Relaxed surfaces of TaWCo6 (P-6m2)

Miller indices refer to the conventional cell with roughly a = 5.1 Å, c = 4.1 Å. A slab's termination, or an adsorbate's site, needn't be the most stable one. Unless it was free, the lattice is the bulk crystal's, which may come from another functional.

A (0001) slab (18 Co, 3 Ta and 3 W atoms), relaxed in PBEsol with the first 8 atoms held:
24
Lattice="5.0708 0 0 -2.5354 4.3914 0 0 0 25.0732" pbc="T T F"
Co 1.227 0.708 11.519
Co 3.844 0.708 11.519
Ta 0 2.928 11.519
Co 2.535 2.975 11.519
Co 0 1.388 13.554
W 2.535 1.464 13.554
Co -1.334 3.698 13.554
Co 1.334 3.698 13.554
Co 1.289 0.744 7.494
Co 3.782 0.744 7.494
Ta 0 2.928 7.505
Co 2.535 2.903 7.494
Co 0 1.391 9.475
W 2.535 1.464 9.47
Co -1.331 3.696 9.475
Co 1.331 3.696 9.475
Co 1.22 0.705 15.599
Co 3.851 0.705 15.599
Ta 0 2.928 15.605
Co 2.535 2.982 15.599
W 2.535 1.464 17.496
Co 0 1.468 17.607
Co -1.264 3.657 17.607
Co 1.264 3.657 17.607

A (10-10) slab (18 Co, 3 Ta and 3 W atoms), relaxed in PBEsol with the first 8 atoms held:
24
Lattice="4.0693 0 0 0 5.0708 0 0 0 26.6721" pbc="T T F"
Co 2.035 1.202 11.841
Co 2.035 3.869 11.841
Co 0 0 12.564
Ta 0 2.535 12.611
W 2.035 0 14.075
Co 2.035 2.535 14.151
Co 0 1.309 14.831
Co 0 3.762 14.831
Co 2.035 1.345 7.549
Co 2.035 3.725 7.549
Ta 0 0 8.239
Co 0 2.535 8.157
W 2.035 2.535 9.658
Co 2.035 0 9.762
Co 0 1.224 10.432
Co 0 3.847 10.432
Co 2.035 1.331 16.232
Co 2.035 3.74 16.232
Co 0 2.535 16.942
Ta 0 0 17.05
W 2.035 2.535 18.402
Co 2.035 0 18.608
Co 0 1.245 19.159
Co 0 3.826 19.159

A (20-21) slab (36 Co, 6 Ta and 6 W atoms), relaxed in PBEsol with the first 16 atoms held:
48
Lattice="5.0708 0 0 2.5354 9.2478 0 0 0 24.9924" pbc="T T F"
Co 2.535 8.575 11.315
Co 1.227 3.918 11.377
Co 3.844 3.918 11.377
Ta 5.071 8.553 11.356
Co 1.202 1.461 11.645
Co 3.869 1.461 11.645
Co 5.071 6.031 11.745
W 2.535 6.067 11.678
Co 5.071 2.909 13.247
Ta 2.535 2.886 13.289
Co 3.844 7.499 13.309
Co 6.298 7.499 13.309
W 5.071 0.4 13.611
Co 3.869 5.042 13.577
Co 6.273 5.042 13.577
Co 2.535 0.364 13.678
Co 2.535 1.411 7.556
Ta 5.071 1.402 7.552
Co 3.755 6.068 7.573
Co 6.387 6.068 7.573
Co 1.337 3.542 7.801
Co 3.734 3.542 7.801
Co 2.535 8.13 7.907
W 5.071 8.166 7.887
Co 1.228 0.335 9.43
Co 3.843 0.335 9.43
Co 2.535 5.017 9.393
Ta 5.071 4.968 9.394
W 2.535 2.521 9.708
Co 3.74 7.134 9.722
Co 6.402 7.134 9.722
Co 5.071 2.419 9.791
Ta 2.535 6.427 15.25
Co 5.071 6.51 15.183
Co 1.29 1.819 15.25
Co 3.781 1.819 15.25
Co 3.848 8.63 15.528
Co 6.294 8.63 15.528
Co 2.535 3.917 15.609
W 5.071 3.981 15.564
Co 2.535 0.831 17.058
Ta 5.071 0.713 17.189
Co 3.778 5.405 17.17
Co 6.364 5.405 17.17
W 5.071 7.542 17.329
Co 1.299 2.924 17.378
Co 3.772 2.924 17.378
Co 2.535 7.494 17.445

A (30-31) slab (48 Co, 8 Ta and 8 W atoms), relaxed in PBEsol with the first 24 atoms held:
64
Lattice="5.0708 0 0 2.5354 12.9737 0 0 0 25.3465" pbc="T T F"
W 2.535 6.239 10.938
Co 1.227 4.069 10.96
Co 3.844 4.069 10.96
Co 5.071 6.213 11.01
Co 1.202 1.68 11.591
Co 3.869 1.68 11.591
Co 2.535 12.494 11.582
Ta 5.071 12.478 11.627
Co 3.844 7.898 12.337
Co 6.298 7.898 12.337
W 2.535 10.068 12.315
Co 5.071 10.042 12.387
Ta 2.535 3.334 13.004
Co 5.071 3.35 12.96
Co 1.202 5.509 12.968
Co 3.869 5.509 12.968
W 5.071 0.924 13.693
Co 3.844 11.727 13.715
Co 6.298 11.727 13.715
Co 2.535 0.898 13.764
Co 5.071 7.179 14.337
Co 3.869 9.338 14.346
Co 6.273 9.338 14.346
Ta 2.535 7.163 14.381
Co 2.535 0.983 7.563
Ta 5.071 0.959 7.56
Co 1.326 3.099 7.579
Co 3.745 3.099 7.579
Co 3.753 9.455 8.26
Co 6.389 9.455 8.26
Co 2.535 11.525 8.293
W 5.071 11.579 8.25
Co 2.535 4.863 8.838
Ta 5.071 4.849 8.888
Co 3.724 7.012 8.87
Co 6.417 7.012 8.87
Co 1.225 0.228 9.58
Co 3.846 0.228 9.58
W 2.535 2.424 9.554
Co 5.071 2.365 9.613
Ta 5.071 8.643 10.223
Co 2.535 8.679 10.224
Co 3.739 10.825 10.23
Co 6.402 10.825 10.23
Co 1.29 2.578 15.098
Co 3.781 2.578 15.098
Co 2.535 4.718 15.131
W 5.071 4.765 15.094
Co 1.313 0.208 15.731
Co 3.758 0.208 15.731
Co 5.071 11.026 15.714
Ta 2.535 10.957 15.775
W 5.071 8.565 16.391
Co 1.299 6.407 16.462
Co 3.772 6.407 16.462
Co 2.535 8.508 16.55
Co 2.535 1.878 17.027
Co 1.304 3.982 17.036
Co 3.767 3.982 17.036
Ta 5.071 1.763 17.189
W 5.071 12.399 17.675
Co 3.793 10.257 17.757
Co 6.348 10.257 17.757
Co 2.535 12.358 17.801
